Relaxed structures from a DFT study of an O vacancy near the interface of amorphous HfO2 on amorphous InGaZnO4

They can include metastable forms and reference structures, such as a clean host or a free molecule. Learned potentials proposed many of the starting structures, and made any amorphous part.

A reaction's end (Ga20HHf40In20O159Zn20, charge +1), relaxed in r2SCAN:
260
Lattice="11 0 0 0 11 0 0 0 26.3517" pbc="T T T"
O 7.869 1.038 0.078
O 6.04 8.412 0.11
O 4.412 5.809 0.349
In 1.664 9.472 0.252
O 5.126 0.082 0.47
H 3.037 3.101 0.646
O 3.345 8.335 0.604
Zn 5.279 1.984 0.944
In 9.557 2.298 0.859
Ga 1.071 4.402 0.883
O 10.956 5.875 0.971
O 10.918 8.297 1.151
O 7.652 9.741 1.521
Zn 6.953 7.555 1.638
O 7.064 5.434 1.746
In 4.77 9.561 1.824
In 9.685 9.834 1.895
O 0.768 10.454 1.9
O 0.64 2.887 2.014
In 3.371 6.609 2.007
Zn 7.258 0.573 2.053
In 1.878 1.17 2.104
O 3.629 2.367 2.122
O 6.553 2.356 2.403
Ga 0.255 7.008 2.469
O 8.735 7.379 2.462
O 9.239 0.944 2.653
O 9.167 3.734 2.708
O 5.178 7.684 2.71
Zn 6.062 4.118 2.795
Ga 8.636 5.521 2.814
Zn 2.993 4.157 2.855
O 3.2 10.53 2.872
O 1.792 7.849 3.011
O 5.839 10.834 3.378
Ga 1.622 9.656 3.604
Zn 4.311 1.048 3.68
O 4.66 4.859 3.746
O 10.434 5.965 3.777
Zn 8.128 2.417 3.864
In 0.073 3.901 3.852
O 10.246 9.362 3.942
O 1.203 0.657 4.167
O 2.001 3.986 4.522
O 7.721 5.868 4.517
In 5.591 6.966 4.622
In 9.024 7.737 4.64
In 10.172 0.418 4.684
Ga 6.743 10.294 4.869
O 3.502 6.742 5.038
O 7.08 8.522 4.95
O 6.846 3.146 5.142
O 10.167 2.645 5.222
O 8.132 0.555 5.25
O 3.736 1.772 5.372
O 2.056 9.425 5.434
In 3.588 4.718 5.658
Ga 7.242 4.737 5.924
In 2.033 0.635 6.133
Zn 5.416 2.121 6.11
Ga 2.938 7.99 6.2
O 5.916 0.046 6.345
O 5.65 5.594 6.327
O 10.968 10.751 6.545
O 9.831 7.581 6.553
O 4.677 8.442 6.779
Zn 0.35 8.819 6.857
Ga 10.598 3.076 6.978
Ga 7.706 0.944 7.095
O 0.037 4.803 7.421
O 8.312 4.884 7.42
O 1.744 7.466 7.483
Ga 4.838 10.103 7.521
O 0.982 1.956 7.622
Ga 9.707 6.119 7.627
O 6.436 2.2 7.749
O 3.207 4.479 7.659
Zn 5.569 6.966 7.723
O 3.115 10.738 7.741
O 9.162 2.157 7.769
O 8.45 10.58 8.085
Zn 1.686 5.636 8.168
In 10.376 0.414 8.482
O 7.211 7.255 8.695
In 7.779 3.447 8.949
O 0.559 9.567 8.884
O 5.738 10.395 9.072
Zn 2.008 2.299 9.184
Ga 4.179 4.53 9.317
O 4.511 6.43 9.267
In 7.553 9.178 9.283
Ga 2.346 10.002 9.293
O 10.252 6.684 9.355
Zn 5.488 1.379 9.466
O 3.923 2.666 9.574
O 6.086 4.46 10.04
O 3.631 8.903 9.993
O 2.388 5.408 10.145
Ga 10.88 8.346 10.111
O 2.135 0.479 10.309
O 7.164 1.949 10.307
O 10.075 0.96 10.443
O 9.024 3.968 10.582
In 6.327 6.579 10.56
Ga 3.154 7.146 10.555
O 9.255 9.046 10.633
Ga 9.621 5.692 10.798
O 1.326 2.769 10.966
O 1.391 7.916 11.085
O 6.475 8.755 11.108
Ga 4.912 9.835 11.1
O 5.054 0.66 11.329
In 8.295 0.632 11.383
Zn 0.637 0.615 11.584
In 3.384 1.832 11.586
O 8.172 6.429 11.638
Zn 6.744 3.323 11.726
Ga 1.701 4.415 11.671
O 10.988 5.215 11.925
O 4.545 6.74 11.89
O 3.503 3.913 12.142
In 9.86 3.221 12.438
In 8.568 8.438 12.577
O 0.264 9.946 12.568
O 4.202 9.392 12.768
O 7.926 2.162 12.903
Ga 4.466 5.219 12.895
Ga 1.053 8.328 12.97
O 8.06 10.494 13.051
O 10.768 1.555 13.215
O 6.193 4.527 13.163
O 2.637 1.003 13.332
O 2.008 6.684 13.442
O 10.384 7.483 13.37
Zn 5.503 8.227 13.453
O 1.183 3.917 13.596
Zn 7.768 5.787 13.723
O 7.201 7.614 13.863
O 9.385 4.589 13.996
Zn 10.264 10.71 13.964
Hf 0.217 5.722 14.129
Zn 3.285 10.311 14.145
Hf 1.429 2.118 14.463
Hf 7.427 0.972 14.631
O 4.258 5.507 14.722
O 1.848 8.852 14.733
O 5.66 2.258 15.061
Hf 2.991 7.128 15.255
O 4.709 8.211 15.303
Hf 5.682 4.236 15.392
O 8.971 10.878 15.406
O 0.671 0.316 15.519
O 8.435 2.358 15.733
O 7.35 5.216 15.707
O 6.088 10.832 15.713
O 2.885 2.612 15.837
O 1.648 5.651 15.824
O 0.098 2.795 15.934
O 10.197 6.018 15.916
O 3.351 10.726 16.049
Hf 9.2 4.263 16.2
Hf 4.527 1.259 16.506
Hf 10.011 1.157 16.577
Hf 5.85 9.034 16.738
Hf 1.323 9.738 16.698
O 7.532 8.05 16.914
O 2.415 7.853 17.125
O 10.818 8.267 17.117
O 5.383 4.287 17.324
Hf 0.609 6.417 17.431
Hf 1.776 3.354 17.465
O 10.898 4.342 17.651
O 10.493 10.608 17.835
O 5.105 7.41 17.891
O 5.871 1.479 18.013
O 8.325 4.613 17.981
Hf 6.778 6.117 18.104
Hf 9.057 8.764 18.118
O 3.486 2.275 18.247
O 9.351 1.994 18.31
O 2.263 10.261 18.343
O 2.136 5.143 18.535
O 5.114 9.932 18.489
O 7.979 10.412 18.547
O 1.045 1.983 18.657
Hf 3.569 8.502 18.975
Hf 5.237 3.225 19.12
O 8.147 7.183 19.173
Hf 9.84 3.802 19.306
O 10.615 6.124 19.314
Hf 9.677 0.438 19.637
Hf 6.324 0.261 19.703
Hf 2.577 0.849 19.652
O 5.868 5.305 19.672
O 1.697 7.77 19.668
O 10.001 8.902 19.971
O 6.862 2.512 20.138
Hf 1.417 5.759 20.347
O 4.579 1.277 20.353
O 0.515 0.18 20.615
O 8.687 4.806 20.585
O 4.298 7.618 20.636
O 3.003 9.928 20.601
O 0.462 4.027 20.714
O 9.685 2.224 20.783
O 4.179 3.839 20.753
O 8.109 0.18 20.904
Hf 9.296 6.738 20.891
Hf 0.835 9.12 21
O 2.298 1.995 21.359
O 5.986 9.932 21.415
Hf 4.729 5.732 21.523
Hf 7.56 3.527 21.714
O 0.208 7.037 21.729
Hf 0.411 2.238 21.836
O 7.897 7.841 21.832
O 2.596 5.931 21.951
O 6.569 5.221 22.25
Hf 4.199 9.232 22.218
Hf 4.155 2.334 22.273
Hf 7.875 9.795 22.365
O 2.098 8.702 22.592
O 10.046 9.563 22.562
O 4.041 0.24 22.811
O 6.191 2.409 22.864
O 9.018 5.731 22.913
O 5.107 7.369 23.079
O 4.245 4.314 23.157
O 8.708 2.979 23.296
Hf 1.584 6.959 23.405
O 0.621 0.836 23.451
O 0.436 3.408 23.497
Hf 7.29 6.732 23.522
O 8.482 0.171 23.958
O 7.203 8.766 24.086
O 3.251 2.161 24.244
Hf 9.8 4.448 24.33
Hf 10.359 10.443 24.328
O 3.98 9.287 24.472
O 6.108 0.33 24.58
Hf 7.332 1.995 24.587
O 0.129 6.091 24.557
O 3.007 6.305 24.654
Hf 4.109 0.265 24.829
O 5.967 5.789 24.867
O 0.629 8.702 24.901
Hf 1.208 2.051 24.984
Hf 4.245 4.423 25.094
Hf 4.603 7.463 25.263
O 8.545 6.34 25.356
O 5.655 3.036 25.691
O 8.411 3.568 25.717
Hf 10.208 7.36 25.842
O 9.243 9.28 25.753
Hf 7.26 10.016 25.76
O 10.721 0.911 25.887
O 10.987 3.534 25.942
O 2.355 0.469 26.073
Zn 7.152 4.993 26.24
O 2.561 3.568 26.261

A reaction's end (Ga20HHf40In20O159Zn20, charge +1), relaxed in HSE06:
260
Lattice="11 0 0 0 11 0 0 0 26.3517" pbc="T T T"
O 7.815 0.984 0.041
O 5.998 8.413 0.084
In 1.701 9.377 0.219
O 4.293 5.748 0.422
O 5.163 0.076 0.469
Ga 1.041 4.304 0.727
O 3.381 8.288 0.68
In 9.399 2.219 0.778
O 0.178 5.862 0.95
Zn 5.274 1.999 0.975
O 0.039 8.307 1.154
Zn 6.974 7.428 1.45
O 7.694 9.704 1.524
O 8.875 7.096 1.631
O 6.966 5.304 1.79
In 4.841 9.527 1.774
In 9.749 9.86 1.78
In 1.992 1.111 1.939
O 0.855 10.416 1.926
Zn 7.249 0.521 2.036
O 1.043 3.038 2.146
H 2.221 5.269 2.168
In 3.605 6.574 2.215
O 3.772 2.153 2.275
O 6.713 2.363 2.337
Ga 0.436 7 2.405
O 9.312 0.944 2.58
O 9.296 3.771 2.646
Ga 8.658 5.522 2.602
O 5.374 7.707 2.726
O 3.295 10.435 2.869
Zn 2.934 3.727 3.017
Zn 6.048 4.032 2.97
O 1.922 7.807 3.05
O 5.912 10.792 3.4
O 4.48 4.857 3.581
Ga 1.734 9.643 3.551
O 10.42 6.111 3.679
Zn 4.328 0.895 3.754
Zn 8.213 2.446 3.804
In 0.095 4 3.834
O 10.166 9.348 3.854
O 1.28 0.662 4.133
O 7.855 6.022 4.388
In 10.261 0.421 4.601
O 1.949 4.136 4.672
In 5.764 7.283 4.707
In 9.208 7.711 4.699
O 3.673 6.916 4.916
Ga 6.917 10.395 4.85
O 6.828 3.341 4.97
O 7.324 8.643 4.987
O 8.237 0.702 5.21
O 10.225 2.703 5.181
O 3.794 1.733 5.398
O 2.062 9.441 5.406
In 3.641 4.93 5.566
Ga 7.344 4.879 5.813
In 2.061 0.66 6.104
Zn 5.473 2.217 6.066
Ga 3.035 8.074 6.146
O 5.77 5.763 6.204
O 6.035 0.121 6.306
O 10.998 10.771 6.503
O 9.967 7.571 6.593
O 4.802 8.518 6.684
Ga 10.678 3.086 6.938
Zn 0.46 8.842 6.861
Ga 7.782 1.01 7.082
O 8.373 4.932 7.343
O 1.884 7.463 7.412
O 0.113 4.795 7.451
Ga 4.924 10.186 7.454
O 1.042 1.958 7.592
O 3.38 4.577 7.561
O 6.527 2.297 7.669
Ga 9.8 6.109 7.652
Zn 5.612 7.012 7.724
O 3.163 10.702 7.68
O 9.236 2.203 7.76
O 8.492 10.614 8.046
Zn 1.792 5.635 8.117
In 10.419 0.417 8.441
O 7.235 7.323 8.697
In 7.829 3.496 8.917
O 0.625 9.561 8.857
O 5.791 10.461 9.011
Zn 2.053 2.295 9.172
O 4.55 6.482 9.245
Ga 4.252 4.572 9.274
In 7.585 9.24 9.272
Ga 2.412 10.027 9.265
O 10.281 6.687 9.374
Zn 5.522 1.419 9.462
O 3.965 2.719 9.542
O 6.14 4.521 9.983
O 3.666 8.94 10.021
O 2.439 5.421 10.104
Ga 10.921 8.36 10.1
O 2.17 0.503 10.268
O 7.201 1.991 10.27
O 10.113 0.927 10.396
Ga 3.185 7.167 10.543
O 9.017 3.993 10.607
In 6.348 6.644 10.554
O 9.29 9.046 10.602
Ga 9.632 5.715 10.819
O 1.38 2.784 10.945
O 1.422 7.92 11.079
O 6.498 8.813 11.073
Ga 4.931 9.861 11.143
O 5.043 0.69 11.296
In 8.349 0.716 11.378
Zn 0.668 0.623 11.563
In 3.398 1.874 11.581
Ga 1.721 4.434 11.64
O 8.179 6.465 11.624
Zn 6.812 3.398 11.695
O 0.015 5.222 11.913
O 4.56 6.755 11.859
O 3.5 3.945 12.154
In 9.881 3.265 12.485
In 8.599 8.478 12.547
O 0.293 9.955 12.559
O 4.264 9.441 12.818
O 7.949 2.202 12.89
Ga 4.475 5.256 12.889
Ga 1.06 8.332 12.97
O 8.081 10.534 13.002
O 6.192 4.556 13.146
O 10.785 1.575 13.179
O 2.637 1.032 13.311
O 10.395 7.493 13.349
O 2.014 6.704 13.459
O 1.164 3.924 13.597
Zn 5.553 8.312 13.557
Zn 7.757 5.825 13.733
O 7.251 7.667 13.841
O 9.391 4.631 13.99
Zn 10.294 10.742 13.955
Hf 0.231 5.737 14.14
Zn 3.263 10.341 14.161
Hf 1.431 2.13 14.471
Hf 7.423 0.983 14.629
O 4.264 5.538 14.715
O 1.848 8.864 14.745
O 5.656 2.27 15.07
Hf 2.987 7.146 15.279
Hf 5.666 4.246 15.4
O 4.71 8.225 15.355
O 8.97 10.906 15.377
O 0.662 0.321 15.516
O 8.436 2.37 15.721
O 7.338 5.205 15.673
O 6.092 10.841 15.725
O 2.874 2.632 15.844
O 1.644 5.675 15.837
O 0.098 2.796 15.934
O 10.201 6.019 15.919
O 3.342 10.755 16.064
Hf 9.176 4.284 16.2
Hf 4.514 1.278 16.521
Hf 9.998 1.167 16.581
Hf 1.29 9.732 16.715
Hf 5.835 9.056 16.805
O 7.497 8.042 16.937
O 2.392 7.861 17.143
O 10.797 8.258 17.141
O 5.376 4.282 17.334
Hf 1.746 3.351 17.481
Hf 0.59 6.409 17.46
O 10.862 4.333 17.659
O 10.452 10.6 17.815
O 5.081 7.414 17.93
O 5.823 1.468 18.047
O 8.292 4.617 17.964
Hf 9.023 8.749 18.133
Hf 6.72 6.104 18.166
O 9.312 1.969 18.31
O 3.448 2.281 18.259
O 2.229 10.251 18.354
O 5.069 9.92 18.538
O 1.011 1.969 18.645
O 2.078 5.138 18.567
O 7.921 10.386 18.553
Hf 3.515 8.491 19.014
Hf 5.186 3.213 19.151
O 8.102 7.181 19.203
Hf 9.8 3.765 19.307
O 10.559 6.115 19.329
Hf 9.636 0.397 19.646
Hf 6.273 0.245 19.747
Hf 2.52 0.835 19.671
O 5.809 5.277 19.706
O 1.634 7.751 19.683
O 9.951 8.964 19.968
O 6.796 2.494 20.177
O 4.514 1.261 20.37
Hf 1.345 5.754 20.391
O 8.603 4.759 20.546
O 0.486 0.166 20.616
O 2.947 9.902 20.617
O 0.385 4.017 20.743
O 4.218 7.582 20.673
O 9.667 2.179 20.769
O 4.125 3.822 20.788
O 8.065 0.147 20.915
Hf 9.223 6.67 20.907
Hf 0.772 9.11 21.027
O 2.229 1.985 21.377
O 5.944 9.898 21.444
Hf 4.612 5.705 21.598
Hf 7.478 3.547 21.736
O 0.12 7.016 21.747
Hf 0.345 2.22 21.876
O 7.865 7.793 21.864
O 2.494 5.926 22.008
Hf 4.129 9.197 22.246
Hf 4.078 2.309 22.299
O 6.458 5.201 22.294
Hf 7.843 9.748 22.371
O 2.023 8.674 22.612
O 10.033 9.535 22.563
O 3.995 0.195 22.827
O 6.113 2.397 22.873
O 8.906 5.621 22.866
O 5.042 7.362 23.115
O 4.119 4.266 23.209
O 8.632 2.92 23.274
O 0.572 0.806 23.473
Hf 1.443 6.964 23.481
O 0.342 3.371 23.56
Hf 7.206 6.691 23.561
O 8.46 0.103 23.98
O 7.214 8.721 24.1
O 3.196 2.074 24.256
Hf 9.662 4.435 24.346
Hf 10.351 10.379 24.343
O 6.074 0.266 24.544
Hf 7.256 1.948 24.544
O 3.888 9.257 24.517
O 10.98 6.057 24.617
O 2.897 6.323 24.69
Hf 4.084 0.229 24.842
O 5.854 5.808 24.919
O 0.578 8.624 24.931
Hf 1.165 2.046 25.009
Hf 4.042 4.354 25.164
O 8.455 6.199 25.302
Hf 4.503 7.408 25.306
O 5.566 3.033 25.706
O 8.263 3.506 25.678
Hf 7.244 9.986 25.748
O 9.233 9.236 25.804
O 10.721 0.815 25.933
O 10.775 3.405 26.035
O 2.352 3.61 26.043
Hf 10.05 7.265 26.012
O 2.354 0.421 26.135
Zn 6.922 4.834 26.265

A reaction's end (Ga20HHf40In20O159Zn20, charge +1), relaxed in HSE06:
260
Lattice="11 0 0 0 11 0 0 0 26.3517" pbc="T T T"
O 7.808 0.966 0.038
O 6.029 8.331 0.052
In 1.748 9.311 0.233
O 4.444 5.528 0.369
O 5.191 10.979 0.44
O 3.406 8.17 0.641
Ga 0.93 4.219 0.702
In 9.397 2.123 0.796
Zn 5.295 1.92 0.979
O 10.733 5.569 1.001
O 0.347 8.002 1.181
Zn 6.957 7.297 1.427
O 7.637 9.706 1.513
O 8.897 7.301 1.599
O 7.203 5.278 1.725
In 4.862 9.395 1.735
In 1.926 1.06 1.801
In 9.708 9.535 1.808
O 0.75 10.344 1.895
In 3.522 6.248 2.029
Zn 7.268 0.49 2.107
O 3.74 2.01 2.221
O 1.147 3.063 2.167
Ga 9.059 5.488 2.177
O 6.646 2.341 2.366
Ga 0.857 6.697 2.407
O 9.247 0.925 2.63
O 9.346 3.655 2.558
O 5.302 7.524 2.64
O 3.227 10.351 2.704
Zn 6.165 4.131 2.961
Zn 3.064 3.331 3.4
O 5.872 10.675 3.401
O 4.45 4.783 3.561
O 10.431 6.011 3.563
Ga 1.697 9.836 3.633
Zn 4.289 0.731 3.695
O 1.427 7.982 3.724
Zn 8.202 2.462 3.767
In 0.094 3.938 3.823
O 9.947 9.362 3.89
O 1.211 0.675 4.103
H 2.231 7.585 4.139
O 7.742 6.049 4.448
In 10.168 0.391 4.587
In 5.767 7.229 4.615
In 9.159 7.608 4.633
O 1.934 4.166 4.718
O 6.822 3.357 4.95
O 3.579 7.055 4.923
Ga 6.874 10.358 4.888
O 7.256 8.614 5.03
O 8.168 0.697 5.239
O 3.748 1.815 5.23
O 10.212 2.688 5.191
O 2.45 9.731 5.4
In 3.594 5.063 5.587
Ga 7.278 4.899 5.822
Zn 5.454 2.225 5.971
In 2.064 0.722 6.116
O 5.657 5.762 6.199
Ga 3.075 8.239 6.247
O 5.946 0.158 6.29
O 0.017 10.722 6.472
O 9.896 7.544 6.562
O 4.803 8.553 6.832
Ga 10.626 3.115 6.942
Zn 0.333 8.821 6.925
Ga 7.724 1.033 7.086
O 8.29 4.942 7.367
O 1.814 7.548 7.36
O 0.039 4.825 7.472
Ga 4.9 10.249 7.513
O 0.992 1.971 7.587
O 6.461 2.323 7.644
O 3.291 4.657 7.571
Ga 9.703 6.13 7.673
Zn 5.633 7.019 7.73
O 9.191 2.216 7.759
O 3.17 10.85 7.775
O 8.462 10.622 8.021
Zn 1.709 5.707 8.118
In 10.383 0.432 8.411
O 7.257 7.316 8.71
In 7.775 3.514 8.916
O 0.594 9.597 8.883
O 5.806 10.513 9.049
Zn 1.994 2.332 9.178
Ga 4.189 4.623 9.274
O 4.536 6.521 9.258
In 7.569 9.25 9.27
Ga 2.379 10.088 9.295
O 10.261 6.722 9.376
Zn 5.469 1.481 9.459
O 3.905 2.769 9.534
O 6.096 4.542 9.994
O 3.638 8.987 10.021
O 2.403 5.484 10.103
Ga 10.897 8.396 10.133
O 2.112 0.551 10.306
O 7.163 2.017 10.264
O 10.071 0.938 10.374
O 8.987 4.02 10.602
In 6.33 6.658 10.563
Ga 3.175 7.214 10.557
O 9.259 9.069 10.614
Ga 9.602 5.741 10.816
O 1.321 2.846 10.938
O 1.407 7.956 11.093
O 6.47 8.825 11.067
Ga 4.924 9.909 11.13
O 4.995 0.74 11.288
In 8.312 0.739 11.367
Zn 0.606 0.634 11.563
In 3.346 1.915 11.583
Ga 1.69 4.489 11.634
O 8.158 6.489 11.637
Zn 6.792 3.423 11.696
O 10.984 5.263 11.918
O 4.542 6.787 11.878
O 3.463 3.985 12.145
In 9.871 3.287 12.473
In 8.576 8.502 12.56
O 0.248 9.959 12.552
O 4.256 9.481 12.805
O 7.935 2.224 12.881
Ga 4.455 5.275 12.892
Ga 1.04 8.348 12.981
O 8.019 10.556 12.988
O 10.761 1.586 13.175
O 6.174 4.577 13.151
O 2.614 1.057 13.318
O 10.373 7.517 13.371
O 1.996 6.713 13.451
Zn 5.53 8.326 13.528
O 1.128 3.939 13.597
Zn 7.745 5.848 13.75
O 7.229 7.687 13.852
O 9.371 4.642 13.993
Zn 10.29 10.751 13.965
Hf 0.208 5.756 14.145
Zn 3.254 10.366 14.151
Hf 1.405 2.15 14.472
Hf 7.402 0.985 14.612
O 4.249 5.538 14.721
O 1.841 8.878 14.735
O 5.638 2.27 15.054
Hf 2.98 7.154 15.268
O 4.702 8.231 15.338
Hf 5.659 4.247 15.389
O 8.947 10.897 15.362
O 0.646 0.323 15.511
O 8.414 2.365 15.716
O 7.328 5.216 15.693
O 6.079 10.842 15.72
O 2.853 2.634 15.847
O 1.633 5.69 15.824
O 0.063 2.788 15.934
O 10.189 6.019 15.93
O 3.327 10.762 16.059
Hf 9.18 4.272 16.196
Hf 4.514 1.275 16.516
Hf 9.973 1.154 16.57
Hf 1.298 9.741 16.714
Hf 5.84 9.045 16.788
O 7.51 8.045 16.933
O 2.398 7.865 17.136
O 10.808 8.257 17.137
O 5.37 4.255 17.321
Hf 1.756 3.342 17.493
Hf 0.599 6.407 17.457
O 10.881 4.332 17.65
O 10.463 10.598 17.811
O 5.092 7.4 17.907
O 5.833 1.446 18.038
O 8.305 4.601 17.963
Hf 6.745 6.098 18.138
Hf 9.039 8.741 18.134
O 9.325 1.965 18.307
O 3.46 2.262 18.256
O 2.244 10.246 18.354
O 5.09 9.901 18.533
O 2.101 5.133 18.555
O 7.948 10.385 18.56
O 1.022 1.973 18.673
Hf 3.531 8.48 19.006
Hf 5.213 3.195 19.133
O 8.125 7.163 19.187
Hf 9.824 3.761 19.298
O 10.586 6.102 19.328
Hf 9.655 0.396 19.643
Hf 6.299 0.228 19.746
Hf 2.537 0.821 19.673
O 5.832 5.268 19.681
O 1.655 7.74 19.684
O 9.977 8.93 19.968
O 6.821 2.466 20.162
O 4.536 1.237 20.367
Hf 1.38 5.745 20.385
O 8.629 4.75 20.539
O 0.5 0.153 20.613
O 2.963 9.886 20.618
O 0.415 4.007 20.728
O 4.249 7.57 20.659
O 9.671 2.183 20.766
O 4.155 3.801 20.761
O 8.097 0.131 20.925
Hf 9.256 6.659 20.897
Hf 0.79 9.095 21.042
O 2.256 1.97 21.384
O 5.974 9.887 21.453
Hf 4.674 5.682 21.568
Hf 7.528 3.506 21.722
O 0.158 6.989 21.754
Hf 0.366 2.218 21.859
O 7.896 7.78 21.852
O 2.54 5.903 21.997
Hf 4.16 9.176 22.234
Hf 4.119 2.286 22.276
O 6.519 5.176 22.265
Hf 7.885 9.728 22.382
O 2.058 8.641 22.617
O 10.072 9.509 22.564
O 3.999 0.183 22.828
O 6.154 2.364 22.856
O 8.976 5.608 22.858
O 5.085 7.344 23.093
O 4.167 4.237 23.159
O 8.677 2.899 23.273
O 0.595 0.778 23.442
O 0.382 3.357 23.539
Hf 1.493 6.917 23.473
Hf 7.286 6.661 23.559
O 8.512 0.073 24.001
O 7.321 8.684 24.125
O 3.267 2.099 24.288
Hf 9.68 4.422 24.368
Hf 10.396 10.357 24.358
O 6.117 0.22 24.518
Hf 7.298 1.915 24.534
O 3.957 9.216 24.492
O 0.078 5.998 24.668
O 2.945 6.257 24.695
Hf 4.133 0.189 24.835
O 5.927 5.778 24.863
O 0.597 8.593 24.926
Hf 1.177 2.013 24.964
Hf 4.021 4.229 25.108
Hf 4.565 7.345 25.239
O 8.544 6.185 25.282
O 5.585 2.962 25.694
O 8.265 3.486 25.663
Hf 7.258 9.961 25.778
O 10.785 0.77 25.914
O 9.32 9.236 25.908
O 10.755 3.268 25.986
O 2.288 3.629 26.013
Hf 10.127 7.255 26.008
O 2.377 0.359 26.095
Zn 6.834 4.718 26.244
